Relaxed point defects in Y3NbO7 (C2221)

Each is one defect in a periodic cell, named by the atoms that it adds and removes. Nearby atoms may have rearranged, and its site needn't be the most stable one. Unless it was free, the lattice is the bulk crystal's, which may come from another functional.

O in place of one Y atom (Nb6O43Y17, charge -3), loosely relaxed in r2SCAN:
66
Lattice="3.7571 -5.2429 -7.4283 3.7571 5.2429 -7.4283 7.5143 0 7.4283" pbc="T T T"
Y 7.266 0.018 -11.17
Nb 11.24 0.002 -11.098
Y 5.497 -2.38 -9.251
O 7.532 -1.297 -9.283
O 11.287 -0.784 -9.248
O 7.491 1.514 -9.234
Y 5.797 2.855 -9.226
O 6.35 -3.79 -7.754
O 5.103 1.396 -7.697
O 9.645 1.3 -7.578
Y 7.721 0.023 -7.415
Nb 11.264 0.021 -7.405
O 9.623 -1.255 -7.257
O 5.119 -1.342 -7.129
O 6.353 3.821 -7.062
O 12.405 -1.398 -6.917
Y 9.269 -2.786 -5.607
O 11.271 0.86 -5.555
O 7.513 1.368 -5.576
Y 5.476 2.433 -5.561
Y 5.738 -2.831 -5.546
O 7.506 -1.449 -5.547
O 3.761 0.72 -5.542
Y 9.52 2.482 -5.543
O 3.768 -3.698 -5.301
O 3.759 3.642 -5.24
O 9.932 -1.354 -4.051
O 2.378 -1.311 -3.998
O 6.193 3.862 -3.988
O 5.335 -1.304 -3.898
O 12.746 -1.27 -3.891
O 9.043 3.972 -3.921
Nb 3.777 -0.022 -3.691
Y 7.381 0.058 -3.706
Nb 11.232 0.061 -3.717
O 9.007 -3.927 -3.51
O 9.645 1.225 -3.476
O 5.371 1.271 -3.495
O 12.807 1.283 -3.477
O 6.113 -3.923 -3.348
O 2.527 1.396 -3.333
O 11.287 3.149 -2.623
O 11.306 -3.546 -2.209
Y 9.54 -2.401 -1.921
O 7.526 -1.318 -1.896
Y 5.749 2.799 -1.858
Y 5.528 -2.417 -1.802
O 3.791 -0.757 -1.827
O 11.225 -0.62 -1.849
O 7.512 1.5 -1.838
Y 9.243 2.794 -1.772
O 11.144 4.224 -1.565
O 8.734 -3.833 -0.404
O 5.407 1.291 -0.175
O 9.729 1.346 -0.144
Nb 3.797 0.021 0.032
Y 7.461 -0.004 0.042
Nb 11.231 0.021 0.025
O 5.423 -1.25 0.215
O 9.743 -1.301 0.201
Y 9.297 -2.806 1.814
O 7.539 -1.452 1.871
O 3.739 0.762 1.885
O 7.496 1.328 1.935
Y 9.52 2.425 1.984
Y 7.258 0.012 3.769

O in place of one Y atom (Nb6O43Y17, charge -5), loosely relaxed in r2SCAN:
66
Lattice="3.7571 -5.2429 -7.4283 3.7571 5.2429 -7.4283 7.5143 0 7.4283" pbc="T T T"
Y 7.578 0.01 -11.088
O 11.233 -0.688 -9.414
Y 5.953 2.767 -9.403
Y 5.549 -2.467 -9.297
O 7.508 -1.465 -9.257
O 7.467 1.248 -9.257
O 5.085 1.402 -7.809
O 5.98 -3.98 -7.644
Nb 11.217 0.077 -7.585
Y 7.73 -0.038 -7.455
O 9.673 1.233 -7.456
Nb 3.803 0.022 -7.432
O 5.948 3.916 -7.448
O 9.701 -1.32 -7.32
O 5.284 -1.269 -7.213
O 3.78 3.753 -5.78
O 7.595 -4.219 -5.65
O 3.771 -3.906 -5.679
Y 9.33 -2.816 -5.702
Y 5.581 2.528 -5.653
Y 5.794 -2.813 -5.623
O 11.42 0.648 -5.633
O 3.767 0.792 -5.614
O 7.459 1.242 -5.58
Y 9.395 2.575 -5.596
O 7.504 3.891 -5.586
O 7.588 -1.468 -5.505
O 5.207 -1.215 -4.211
O 10.185 -1.495 -4.147
O 2.401 -1.404 -4.062
Nb 7.43 5.131 -3.979
O 12.988 -1.284 -3.913
Nb 11.36 0.007 -3.771
O 5.778 3.889 -3.834
O 9.2 3.92 -3.774
O 5.975 -4.099 -3.737
Y 7.14 -0.081 -3.742
Nb 3.751 -0.037 -3.688
O 9.021 -4.008 -3.586
O 12.879 1.304 -3.581
O 2.26 1.298 -3.543
O 5.273 1.287 -3.519
O 9.94 1.282 -3.449
Y 9.565 -2.458 -2.038
O 7.815 -1.23 -2.028
O 11.297 -3.841 -1.912
O 11.31 -0.784 -1.894
O 3.727 -0.599 -1.862
O 7.517 1.485 -1.88
Y 5.751 2.776 -1.879
O 11.34 3.836 -1.913
Y 9.28 2.802 -1.832
O 8.866 -3.862 -0.414
O 9.742 1.262 -0.263
O 5.082 1.369 -0.332
Y 7.698 -0.124 -0.122
Y 0.341 -0.021 -0.106
O 5.581 -1.119 0.119
Nb 3.909 -0.17 0.123
O 9.79 -1.329 0.192
O 8.784 3.853 0.227
Y 9.283 -2.887 1.763
O 7.541 1.275 1.771
Y 9.529 2.446 1.849
O 7.544 -1.551 1.882
Y 7.327 -0.047 3.681

O in place of one Y atom (Nb6O43Y17, charge +4, atomic moments summing to 0.8 μB), loosely relaxed in r2SCAN:
66
Lattice="3.7571 -5.2429 -7.4283 3.7571 5.2429 -7.4283 7.5143 0 7.4283" pbc="T T T"
Y 7.498 0.031 -11.073
Y 5.761 2.701 -9.438
Y 5.622 -2.305 -9.279
O 7.581 -1.409 -9.291
O 11.256 -0.771 -9.307
O 7.442 1.392 -9.197
O 4.896 1.567 -7.767
O 6.138 -3.811 -7.71
O 9.629 1.24 -7.538
Y 7.745 -0.121 -7.367
Nb 11.24 -0.008 -7.445
O 9.665 -1.375 -7.273
O 5.3 -1.169 -7.155
O 6.815 3.566 -6.996
Y 5.758 -2.81 -5.57
Y 9.324 -2.743 -5.551
O 3.733 0.675 -5.573
Y 5.564 2.251 -5.561
O 7.499 -1.559 -5.49
O 11.217 0.734 -5.548
O 7.499 1.199 -5.47
O 3.661 -3.737 -5.404
Y 9.453 2.28 -5.405
O 3.991 3.824 -5.432
O 9.803 -1.108 -3.974
O 6.114 3.842 -4.05
O 5.13 -1.398 -3.905
O 12.902 -1.229 -3.895
O 9.078 3.91 -3.889
Y 7.126 -0.144 -3.705
Nb 3.615 -0.045 -3.732
Nb 11.379 0.034 -3.698
O 13.103 1.318 -3.722
O 9.06 -3.937 -3.514
O 5.212 1.211 -3.475
O 6.031 -4.016 -3.424
O 2.321 1.38 -3.384
O 10.593 1.704 -3.11
O 7.649 1.459 -2.039
Y 9.384 -2.344 -1.915
O 11.307 -0.873 -1.865
Y 5.824 2.766 -1.945
O 11.269 -4.011 -1.834
Y 5.45 -2.563 -1.781
O 7.415 -1.387 -1.828
O 3.635 -0.789 -1.838
Y 9.258 2.86 -1.707
O 11.31 4.263 -1.718
O 8.698 -3.831 -0.421
O 5.468 1.06 -0.297
O 9.684 1.324 -0.151
Nb 11.277 0.018 -0.051
Y 7.756 0.113 -0.103
Nb 3.783 0.214 -0.105
O 9.716 -1.265 0.137
O 4.544 -1.692 0.445
O 8.782 3.876 0.409
O 7.294 -1.479 1.574
Y 9.142 -2.807 1.667
O 3.783 0.738 1.816
O 7.568 1.373 1.876
Y 9.541 2.438 1.92
O 9.538 -1.212 3.378
Y 7.346 -0.178 3.358
Nb 3.773 -0.011 3.687
O 7.518 0.2 6.436

O in place of one Y atom (Nb6O43Y17, charge +2, atomic moments summing to 0.9 μB), loosely relaxed in r2SCAN:
66
Lattice="3.7571 -5.2429 -7.4283 3.7571 5.2429 -7.4283 7.5143 0 7.4283" pbc="T T T"
Y 7.376 0.03 -11.27
Y 5.796 2.693 -9.408
Y 5.621 -2.292 -9.314
O 7.575 -1.392 -9.344
O 11.278 -0.723 -9.296
O 7.462 1.403 -9.232
O 6.167 -3.8 -7.753
O 4.916 1.556 -7.758
O 9.623 1.264 -7.538
Y 7.718 -0.1 -7.38
Nb 11.228 0.014 -7.44
O 9.634 -1.354 -7.297
O 5.319 -1.171 -7.203
O 6.801 3.598 -6.989
Y 5.696 -2.843 -5.587
O 3.738 0.622 -5.57
Y 9.32 -2.717 -5.536
O 7.484 -1.551 -5.53
O 11.212 0.73 -5.541
O 7.513 1.211 -5.474
Y 5.503 2.33 -5.537
O 3.728 -3.698 -5.439
Y 9.47 2.313 -5.385
O 3.859 3.641 -5.33
O 6.36 3.785 -4.055
O 2.071 -1.269 -4.014
O 5.171 -1.373 -3.899
O 12.783 -1.289 -3.916
O 9.692 -1.092 -3.947
O 9.182 3.967 -3.855
Y 7.162 -0.139 -3.742
Nb 3.64 -0.045 -3.719
Nb 11.307 0.041 -3.682
O 12.947 1.245 -3.588
O 9.141 -3.907 -3.51
O 5.193 1.233 -3.455
O 6.109 -3.986 -3.431
O 2.286 1.329 -3.38
O 10.391 1.656 -3.16
O 7.626 1.481 -2.02
Y 5.832 2.814 -1.961
Y 9.385 -2.352 -1.906
O 11.268 -0.888 -1.861
O 11.277 -4.036 -1.787
Y 5.459 -2.567 -1.812
O 7.419 -1.375 -1.816
O 3.672 -0.799 -1.831
Y 9.231 2.885 -1.708
O 11.333 4.233 -1.689
O 8.703 -3.82 -0.397
O 5.47 1.078 -0.323
O 9.706 1.318 -0.182
Y 7.773 0.119 -0.091
Nb 3.802 0.232 -0.11
Nb 11.283 0.007 -0.045
O 9.731 -1.27 0.168
O 8.704 3.852 0.394
O 4.533 -1.681 0.461
O 7.338 -1.475 1.586
Y 9.265 -2.864 1.723
O 3.821 0.766 1.808
O 7.542 1.36 1.841
Y 9.578 2.477 1.899
Y 7.4 -0.152 3.361
Nb 3.812 -0.004 3.677
O 7.521 0.166 6.485

O in place of one Y atom (Nb6O43Y17, charge -2, atomic moments summing to 0.9 μB), loosely relaxed in r2SCAN:
66
Lattice="3.7571 -5.2429 -7.4283 3.7571 5.2429 -7.4283 7.5143 0 7.4283" pbc="T T T"
Y 7.264 0.004 -11.18
Nb 11.226 0.005 -11.112
O 7.508 -1.314 -9.28
O 11.261 -0.773 -9.257
Y 5.525 -2.385 -9.246
O 7.521 1.489 -9.248
Y 5.881 2.844 -9.223
O 6.333 -3.814 -7.761
O 5.099 1.387 -7.719
O 9.648 1.304 -7.57
Y 7.721 0.014 -7.412
Nb 11.254 0.023 -7.405
O 9.618 -1.252 -7.264
O 5.11 -1.355 -7.136
O 6.404 3.786 -7.072
O 12.405 -1.419 -6.968
Y 5.727 -2.843 -5.553
Y 9.252 -2.764 -5.622
O 7.489 -1.45 -5.564
O 3.755 0.703 -5.558
O 11.28 0.831 -5.55
O 7.526 1.358 -5.564
Y 5.48 2.43 -5.57
Y 9.515 2.477 -5.546
O 3.752 -3.698 -5.287
O 3.765 3.648 -5.275
O 2.368 -1.316 -3.974
O 9.891 -1.334 -4.032
O 6.176 3.871 -3.994
O 5.34 -1.301 -3.904
O 12.747 -1.278 -3.893
O 9.042 3.969 -3.909
Nb 3.771 -0.022 -3.703
Y 7.352 0.029 -3.73
Nb 11.23 0.067 -3.698
O 9.02 -3.923 -3.527
O 5.369 1.27 -3.512
O 6.124 -3.91 -3.36
O 9.731 1.292 -3.423
O 12.772 1.305 -3.428
O 2.536 1.409 -3.344
O 11.295 3.337 -2.434
O 11.31 -3.698 -2.162
Y 9.507 -2.4 -1.92
O 7.541 -1.328 -1.903
O 11.229 -0.718 -1.851
Y 5.725 2.795 -1.874
Y 5.549 -2.418 -1.801
O 3.821 -0.759 -1.834
O 7.505 1.49 -1.849
Y 9.174 2.816 -1.75
O 11.159 4.341 -1.395
O 8.731 -3.837 -0.41
O 5.404 1.298 -0.187
O 9.734 1.344 -0.172
Nb 3.815 0.022 0.023
Y 7.476 0.004 0.016
Nb 11.232 0.014 0.004
O 9.717 -1.295 0.199
O 5.457 -1.242 0.213
Y 9.297 -2.803 1.812
O 7.536 -1.46 1.91
O 3.744 0.76 1.876
O 7.494 1.342 1.908
Y 9.537 2.437 1.96
Y 7.209 0.019 3.641

O in place of one Y atom (Nb6O43Y17, charge -4, atomic moments summing to 0.8 μB), loosely relaxed in r2SCAN:
66
Lattice="3.7571 -5.2429 -7.4283 3.7571 5.2429 -7.4283 7.5143 0 7.4283" pbc="T T T"
Y 7.584 -0.094 -11.246
O 11.215 -0.677 -9.408
Y 5.844 2.871 -9.427
Y 5.56 -2.467 -9.302
O 7.495 -1.375 -9.251
O 7.533 1.296 -9.259
O 5.197 1.342 -7.875
O 5.966 -3.977 -7.644
Nb 11.22 0.075 -7.578
O 9.624 1.211 -7.469
Nb 3.828 0.012 -7.444
O 5.923 3.918 -7.446
O 9.714 -1.337 -7.29
Y 7.743 -0.125 -7.326
O 5.294 -1.282 -7.192
O 3.792 3.765 -5.76
O 3.76 -3.911 -5.69
Y 9.33 -2.837 -5.687
Y 5.602 2.519 -5.661
O 7.572 -4.218 -5.639
Y 5.782 -2.821 -5.603
O 11.429 0.668 -5.627
O 3.806 0.809 -5.634
Y 9.393 2.578 -5.612
O 7.5 3.895 -5.592
O 7.588 -1.475 -5.479
O 7.464 1.237 -5.541
O 5.198 -1.221 -4.192
O 10.2 -1.498 -4.143
O 2.371 -1.382 -4.07
Nb 7.43 5.129 -3.976
O 12.998 -1.294 -3.94
Nb 11.37 -0.002 -3.772
O 5.777 3.862 -3.839
O 9.191 3.921 -3.778
O 5.933 -4.125 -3.718
Y 7.128 -0.076 -3.701
Nb 3.752 -0.023 -3.697
O 9.012 -4.012 -3.586
O 2.259 1.308 -3.562
O 5.256 1.289 -3.496
O 12.945 1.276 -3.529
O 9.972 1.286 -3.439
Y 9.567 -2.456 -2.035
O 7.823 -1.228 -2.014
O 11.299 -3.839 -1.921
O 11.335 -0.798 -1.899
O 3.689 -0.599 -1.869
O 7.503 1.492 -1.877
Y 5.739 2.785 -1.864
O 11.326 3.846 -1.922
Y 9.265 2.793 -1.839
O 8.848 -3.85 -0.414
O 9.782 1.266 -0.276
O 5.047 1.383 -0.328
Y 7.705 -0.138 -0.111
Y 0.323 0.004 -0.114
O 5.563 -1.111 0.103
Nb 3.89 -0.16 0.12
O 9.822 -1.33 0.197
O 8.8 3.87 0.216
Y 9.28 -2.876 1.771
O 7.545 1.276 1.762
Y 9.532 2.434 1.83
O 7.538 -1.539 1.858
Y 7.327 -0.034 3.666

O in place of one Nb atom (Nb5O43Y18, charge +1, atomic moments summing to 1.7 μB), loosely relaxed in r2SCAN:
66
Lattice="3.7571 -5.2429 -7.4283 3.7571 5.2429 -7.4283 7.5143 0 7.4283" pbc="T T T"
Y 7.107 0.031 -11.162
O 7.459 -1.364 -9.35
O 7.513 1.428 -9.363
O 11.268 -0.683 -9.312
Y 5.782 2.885 -9.301
Y 5.473 -2.506 -9.21
O 5.208 1.337 -7.725
O 9.69 1.435 -7.586
O 5.733 -4.003 -7.518
Y 7.591 0.013 -7.484
O 9.594 -1.204 -7.385
Nb 11.214 0.07 -7.373
Nb 3.833 0 -7.324
O 5.716 3.998 -7.306
O 5.29 -1.303 -7.175
Y 9.452 -2.751 -5.737
Y 5.777 -2.863 -5.588
O 7.569 -1.564 -5.585
O 7.475 1.312 -5.614
Y 5.482 2.439 -5.634
O 3.678 -3.851 -5.498
O 3.78 0.72 -5.536
O 11.185 0.763 -5.521
O 3.719 3.794 -5.493
Y 9.461 2.36 -5.415
O 6.316 3.864 -4.162
O 9.881 -1.366 -4.074
O 5.312 -1.309 -3.998
O 2.19 -1.206 -3.969
O 12.719 -1.276 -3.899
Y 7.309 -0.139 -3.85
O 9.17 3.92 -3.829
O 9.07 -3.919 -3.665
Nb 11.182 -0.002 -3.605
O 6.244 -3.909 -3.549
Nb 3.777 -0.029 -3.517
O 5.359 1.291 -3.515
O 12.673 1.344 -3.477
O 2.495 1.422 -3.356
O 9.598 1.222 -3.336
Y 5.685 2.993 -2.082
O 11.226 -3.824 -1.945
Y 5.5 -2.46 -1.921
Y 9.515 -2.464 -1.941
O 7.524 -1.338 -1.868
O 3.826 -0.919 -1.872
O 11.217 -0.787 -1.818
O 11.192 3.84 -1.807
Y 9.273 2.84 -1.724
O 7.336 1.518 -1.547
O 6.135 1.276 -0.668
O 8.884 -3.932 -0.32
O 9.775 1.278 -0.199
Y 0.137 0.033 0.025
Y 7.881 -0.101 0.096
O 9.815 -1.349 0.252
O 4.134 -0.138 0.403
O 8.697 3.852 0.389
O 5.041 -1.106 0.495
O 4.128 0.656 1.6
O 7.433 -1.529 1.768
Y 9.233 -2.782 1.871
O 7.611 1.281 1.919
Y 9.548 2.41 1.966
Y 7.385 -0.068 3.719
Nb 3.865 -0.014 3.724

O in place of one Nb atom (Nb5O43Y18, charge +3, atomic moments summing to 1.7 μB), loosely relaxed in r2SCAN:
66
Lattice="3.7571 -5.2429 -7.4283 3.7571 5.2429 -7.4283 7.5143 0 7.4283" pbc="T T T"
Y 7.201 0.037 -11.188
O 7.461 -1.378 -9.362
O 7.506 1.397 -9.367
Y 5.732 2.798 -9.364
Y 5.433 -2.417 -9.336
O 11.253 -0.672 -9.309
O 5.28 1.385 -7.626
O 9.763 1.454 -7.613
O 5.781 -4.221 -7.51
Y 7.499 -0.027 -7.484
Y 14.662 0.027 -7.425
Nb 11.159 0.083 -7.393
O 5.328 -1.344 -7.254
O 9.64 -1.208 -7.336
Nb 3.826 0 -7.339
Y 9.446 -2.794 -5.724
O 3.65 -3.857 -5.562
O 7.539 -1.616 -5.604
O 7.499 1.255 -5.597
O 3.838 3.779 -5.617
Y 5.699 -2.798 -5.529
O 3.787 0.651 -5.519
O 11.186 0.752 -5.53
Y 5.488 2.287 -5.485
Y 9.456 2.36 -5.4
O 6.33 3.814 -4.152
O 9.837 -1.357 -4.062
O 5.298 -1.324 -3.966
O 2.154 -1.207 -3.958
O 12.757 -1.271 -3.94
Y 7.41 -0.223 -3.861
O 9.174 3.912 -3.809
O 6.183 -3.951 -3.598
O 9.055 -3.929 -3.648
Nb 11.171 -0.01 -3.644
Nb 3.742 -0.049 -3.491
O 5.367 1.245 -3.464
O 12.692 1.329 -3.491
O 2.516 1.431 -3.358
O 9.616 1.211 -3.343
Y 5.685 2.967 -2.053
O 11.244 -3.824 -1.907
Y 5.483 -2.462 -1.916
Y 9.504 -2.463 -1.932
O 7.527 -1.334 -1.861
O 3.729 -0.972 -1.849
O 11.232 -0.771 -1.839
Y 9.259 2.818 -1.753
O 11.206 3.822 -1.755
O 7.336 1.597 -1.369
O 6.104 1.276 -0.573
O 8.917 -3.91 -0.292
O 9.834 1.273 -0.226
O 1.979 -0.296 0.03
Y 7.886 -0.104 0.104
O 9.852 -1.331 0.273
O 8.891 3.962 0.322
O 4.262 -0.148 0.372
O 4.963 -1.268 0.466
O 4.194 0.581 1.598
O 7.415 -1.507 1.773
Y 9.203 -2.763 1.878
O 7.654 1.308 1.931
Y 9.581 2.431 1.914
Y 7.403 -0.074 3.722
Nb 3.856 -0.032 3.72

O in place of one Nb atom (Nb5O43Y18, charge -1, atomic moments summing to 1.8 μB), loosely relaxed in r2SCAN:
66
Lattice="3.7571 -5.2429 -7.4283 3.7571 5.2429 -7.4283 7.5143 0 7.4283" pbc="T T T"
Y 7.28 0.025 -11.125
O 7.529 -1.402 -9.292
O 11.271 -0.704 -9.314
Y 5.741 2.865 -9.331
Y 5.51 -2.492 -9.19
O 7.452 1.411 -9.243
O 5.075 1.432 -7.727
O 9.677 1.33 -7.58
O 5.717 -3.957 -7.539
Nb 11.266 -0.01 -7.479
Nb 3.798 0.023 -7.352
Y 7.698 -0.044 -7.425
O 9.673 -1.353 -7.296
O 5.729 3.982 -7.31
O 5.262 -1.253 -7.144
Y 5.769 -2.855 -5.576
Y 9.261 -2.775 -5.553
O 11.239 0.719 -5.565
O 7.481 1.377 -5.584
Y 5.467 2.46 -5.609
O 7.537 -4.304 -5.544
O 3.689 -3.855 -5.523
O 7.528 -1.426 -5.544
O 3.762 0.729 -5.536
Y 9.522 2.355 -5.456
O 3.72 3.791 -5.512
O 2.229 -1.265 -4.039
O 5.305 -1.306 -3.953
O 9.891 -1.344 -4.001
O 6.173 3.842 -4.038
O 9.029 3.953 -3.968
O 12.806 -1.292 -3.886
Y 7.223 -0.023 -3.718
Nb 11.276 -0.006 -3.675
Nb 3.712 -0.064 -3.55
O 9.047 -3.949 -3.476
O 5.277 1.274 -3.481
O 12.801 1.31 -3.524
O 5.968 -4.012 -3.449
O 2.406 1.367 -3.372
O 9.875 1.358 -3.398
Y 5.793 2.87 -2
O 11.244 -3.775 -1.937
Y 5.468 -2.51 -1.908
Y 9.534 -2.421 -1.904
O 7.509 -1.38 -1.887
O 3.752 -0.965 -1.902
O 7.497 1.472 -1.864
O 11.196 3.889 -1.891
O 11.267 -0.742 -1.827
Y 9.236 2.822 -1.8
O 8.886 -3.909 -0.307
O 5.475 1.089 -0.188
O 9.72 1.306 -0.187
O 4.668 -0.006 -0.018
Y 7.807 -0.004 -0.01
Y 0.179 0.052 -0.008
O 5.457 -1.108 0.149
O 9.755 -1.302 0.215
O 8.814 3.873 0.354
Y 9.226 -2.81 1.824
O 7.459 -1.495 1.805
O 7.526 1.341 1.883
Y 9.532 2.409 1.952
Nb 3.744 0.052 3.529
Y 7.29 -0.022 3.711

O in place of one Nb atom (Nb5O43Y18, charge -3), loosely relaxed in r2SCAN:
66
Lattice="3.7571 -5.2429 -7.4283 3.7571 5.2429 -7.4283 7.5143 0 7.4283" pbc="T T T"
Y 7.297 0.037 -11.113
O 7.548 -1.399 -9.297
O 11.277 -0.733 -9.32
Y 5.753 2.9 -9.296
Y 5.495 -2.455 -9.165
O 7.432 1.425 -9.196
O 4.889 1.405 -7.906
O 9.684 1.27 -7.61
O 5.687 -3.764 -7.527
Nb 11.272 -0.024 -7.485
Y 7.721 -0.072 -7.418
O 9.669 -1.383 -7.306
Nb 3.746 0.026 -7.339
O 5.721 3.848 -7.324
O 5.323 -1.116 -7.128
Y 5.465 2.497 -5.72
Y 5.734 -2.784 -5.598
Y 9.244 -2.839 -5.6
O 11.237 0.729 -5.574
O 7.491 1.386 -5.621
O 7.426 -4.228 -5.501
O 3.704 -3.861 -5.514
O 7.556 -1.412 -5.538
O 3.763 0.762 -5.537
Y 9.535 2.393 -5.515
O 3.714 3.809 -5.475
O 9.94 -1.373 -4.056
O 2.357 -1.309 -4.054
O 6.159 3.809 -4.04
O 8.984 3.954 -4.005
O 5.335 -1.302 -3.922
O 12.814 -1.276 -3.884
Y 7.239 0.005 -3.738
Nb 11.275 -0.012 -3.672
O 9.007 -3.964 -3.483
Nb 3.739 -0.04 -3.504
O 5.307 1.264 -3.496
O 12.812 1.305 -3.531
O 5.886 -4.068 -3.407
O 9.892 1.367 -3.405
O 2.435 1.39 -3.349
O 11.251 -3.786 -1.967
O 7.552 -1.382 -1.956
Y 5.792 2.811 -1.991
Y 5.447 -2.474 -1.9
Y 9.536 -2.434 -1.924
O 3.787 -0.897 -1.855
O 7.526 1.472 -1.923
O 11.187 3.908 -1.909
O 11.226 -0.781 -1.836
Y 9.245 2.808 -1.789
O 8.861 -3.913 -0.331
O 9.64 1.291 -0.152
O 5.631 1.048 -0.137
Y 0.361 0.026 0.005
Y 7.721 -0.036 0.004
O 5.662 -1.331 0.067
O 9.744 -1.346 0.199
O 4.865 -0.13 0.356
O 8.795 3.852 0.375
Y 9.241 -2.836 1.834
O 7.517 -1.492 1.926
O 7.537 1.341 1.941
Y 9.53 2.403 1.981
Nb 3.673 0.049 3.522
Y 7.205 -0.013 3.721

O in place of one Nb atom (Nb5O43Y18, charge -5), loosely relaxed in r2SCAN:
66
Lattice="3.7571 -5.2429 -7.4283 3.7571 5.2429 -7.4283 7.5143 0 7.4283" pbc="T T T"
Y 7.251 -0.018 -11.124
O 7.476 -1.384 -9.251
O 11.248 -0.732 -9.318
O 7.511 1.454 -9.294
Y 5.773 2.857 -9.306
Y 5.445 -2.48 -9.139
O 5.106 1.26 -7.846
O 9.655 1.272 -7.62
O 5.695 -3.8 -7.517
Nb 11.225 0.017 -7.511
Y 7.713 0.049 -7.442
O 9.63 -1.218 -7.259
O 5.654 3.807 -7.347
O 5.071 -1.271 -7.036
Y 9.22 -2.875 -5.743
Y 5.468 2.511 -5.7
O 7.471 -4.363 -5.616
O 7.489 -1.442 -5.626
O 11.26 0.731 -5.584
O 3.713 0.835 -5.565
O 7.46 1.353 -5.578
O 3.724 -3.91 -5.496
Y 5.744 -2.825 -5.547
Y 9.545 2.476 -5.502
O 3.683 3.796 -5.495
O 2.578 -1.425 -4.113
O 9.909 -1.333 -4.116
O 6.028 3.962 -4.047
Nb 7.436 -5.164 -3.939
O 5.337 -1.252 -3.899
O 12.81 -1.313 -3.863
O 8.976 3.99 -3.925
Y 7.191 -0.009 -3.823
Nb 11.255 0.002 -3.707
O 9.042 -3.906 -3.551
Nb 3.726 -0.016 -3.514
O 5.241 1.334 -3.506
O 12.85 1.26 -3.528
O 2.229 1.281 -3.389
O 6.135 -3.852 -3.338
O 10.003 1.409 -3.343
O 7.596 1.549 -2.142
Y 9.472 -2.377 -1.953
O 7.552 -1.265 -2.022
O 11.175 -3.746 -1.857
Y 5.77 2.806 -1.885
O 11.241 3.944 -1.901
O 3.723 -0.775 -1.829
O 11.2 -0.772 -1.844
Y 9.266 2.924 -1.844
Y 5.457 -2.33 -1.717
O 8.766 -3.81 -0.361
O 5.716 1.411 -0.259
Y 7.564 0.287 -0.231
O 9.683 1.391 -0.232
Y 0.352 0.018 0.014
Nb 11.205 0.026 0.08
O 6.089 -1.351 0.211
O 9.637 -1.248 0.201
O 8.785 3.888 0.349
O 4.628 -1.631 0.424
Y 9.244 -2.821 1.808
O 7.539 1.339 1.892
Y 9.501 2.42 1.951
O 7.598 -1.618 2.376
Y 7.234 0.072 3.741

O in place of one Nb atom (Nb5O43Y18, charge +2, atomic moments summing to 0.9 μB), loosely relaxed in r2SCAN:
66
Lattice="3.7571 -5.2429 -7.4283 3.7571 5.2429 -7.4283 7.5143 0 7.4283" pbc="T T T"
Y 7.163 0.045 -11.152
O 7.475 -1.379 -9.366
Y 5.46 -2.482 -9.298
O 11.26 -0.668 -9.309
O 7.495 1.422 -9.342
Y 5.755 2.893 -9.316
O 5.806 -4.087 -7.603
O 5.252 1.43 -7.633
O 9.777 1.445 -7.627
Y 7.505 -0.037 -7.497
Nb 3.842 0.007 -7.351
Y 14.702 0.019 -7.393
Nb 11.178 0.074 -7.394
O 9.653 -1.218 -7.327
O 5.345 -1.307 -7.25
Y 9.441 -2.825 -5.732
Y 5.733 -2.889 -5.592
O 7.549 -1.644 -5.628
O 7.498 1.233 -5.611
O 3.82 3.766 -5.562
O 3.644 -3.866 -5.53
O 3.805 0.657 -5.531
O 11.193 0.75 -5.53
Y 5.491 2.312 -5.492
Y 9.453 2.374 -5.422
O 9.822 -1.355 -4.062
O 6.34 3.798 -4.136
O 5.308 -1.34 -4.019
O 12.741 -1.264 -3.94
O 2.154 -1.188 -3.933
Y 7.415 -0.259 -3.896
O 9.165 3.914 -3.817
O 6.17 -3.962 -3.587
O 9.049 -3.92 -3.633
Nb 11.174 -0.003 -3.639
Nb 3.791 -0.049 -3.514
O 5.402 1.245 -3.468
O 2.558 1.447 -3.387
O 12.668 1.354 -3.444
O 9.604 1.212 -3.346
Y 5.695 2.969 -2.051
O 11.238 -3.835 -1.932
Y 5.495 -2.461 -1.921
Y 9.517 -2.467 -1.925
O 7.536 -1.331 -1.859
O 3.813 -0.962 -1.884
O 11.225 -0.788 -1.838
Y 9.245 2.812 -1.752
O 11.18 3.812 -1.762
O 7.319 1.623 -1.307
O 6.07 1.266 -0.55
O 8.927 -3.905 -0.277
O 9.828 1.267 -0.224
O 1.916 -0.255 -0.093
Y 7.868 -0.112 0.117
O 9.861 -1.332 0.29
O 8.902 3.959 0.328
O 4.133 -0.205 0.384
O 4.927 -1.313 0.475
O 4.15 0.584 1.624
O 7.429 -1.514 1.789
Y 9.207 -2.759 1.909
O 7.65 1.298 1.939
Y 9.581 2.425 1.926
Y 7.391 -0.083 3.725
Nb 3.854 -0.023 3.699
